Relaxed structures: R-3c Al2O3(0001) on Fm-3m PbTe(111)

2 cells of Al2O3(0001) on 2 of PbTe(111), with [1-210] along [10-1]; the film is strained by −3.1% and −3.1% in the plane and +1.6% along its normal. The learned potential PET-MAD placed the film on the substrate, for up to three pairs of terminations. DFT then relaxed up to 6 Å on each side of the interface, with the rest of the substrate held and the rest of the film rigid, and the same atoms of each slab alone.

The strained slab of R-3c Al2O3(0001) alone (32 Al and 48 O atoms), relaxed in r2SCAN+rVV10:
80
Lattice="4.6017 0 0 0 7.9703 0 0 0 30.24" pbc="T T F"
Al 2.268 1.36 7.188
Al 4.569 5.345 7.188
O 3.916 1.323 7.429
O 1.476 2.806 7.429
O 3.713 3.937 7.429
O 1.615 5.308 7.429
O 3.777 6.791 7.429
O 1.412 7.922 7.429
Al 4.569 2.688 8.364
Al 2.268 6.674 8.364
Al 4.569 0.032 8.606
Al 2.268 4.017 8.606
O 0.682 1.439 9.623
O 3.13 2.693 9.622
O 0.691 3.932 9.622
O 2.983 5.425 9.623
O 0.829 6.679 9.622
O 2.992 7.917 9.622
Al 2.268 1.36 10.52
Al 4.569 5.345 10.52
Al 4.569 2.688 10.95
Al 2.268 6.674 10.95
O 1.559 0.13 11.83
O 3.686 1.36 11.829
O 1.559 2.591 11.829
O 3.86 4.115 11.83
O 1.385 5.345 11.829
O 3.86 6.576 11.829
Al 4.569 0.033 12.705
Al 2.268 4.018 12.705
Al 2.268 1.36 13.148
Al 4.569 5.346 13.148
O 3.151 0.032 14.024
O 0.676 1.262 14.022
O 2.977 2.787 14.025
O 0.85 4.018 14.024
O 2.977 5.247 14.022
O 0.676 6.772 14.025
Al 4.57 2.689 14.899
Al 2.269 6.674 14.899
Al 4.569 0.031 15.342
Al 2.268 4.017 15.342
O 3.86 1.458 16.218
O 1.385 2.688 16.217
O 3.86 3.919 16.217
O 1.559 5.444 16.218
O 3.686 6.673 16.217
O 1.559 7.904 16.217
Al 2.268 1.361 17.093
Al 4.569 5.346 17.093
Al 4.569 2.689 17.536
Al 2.268 6.674 17.536
O 2.977 0.13 18.413
O 0.85 1.361 18.412
O 2.977 2.591 18.41
O 0.676 4.115 18.413
O 3.151 5.346 18.412
O 0.676 6.576 18.41
Al 4.569 0.032 19.291
Al 2.269 4.017 19.291
Al 2.268 1.361 19.72
Al 4.569 5.346 19.72
O 1.407 0.028 20.615
O 3.855 1.283 20.613
O 1.544 2.774 20.615
O 3.708 4.013 20.615
O 1.554 5.268 20.613
O 3.845 6.759 20.615
Al 4.569 2.69 21.631
Al 2.269 6.675 21.631
Al 4.569 0.033 21.871
Al 2.268 4.018 21.871
O 0.621 1.4 22.809
O 3.124 2.769 22.807
O 0.758 3.901 22.807
O 2.921 5.385 22.809
O 0.823 6.754 22.807
O 3.058 7.886 22.807
Al 2.268 1.361 23.068
Al 4.569 5.346 23.068
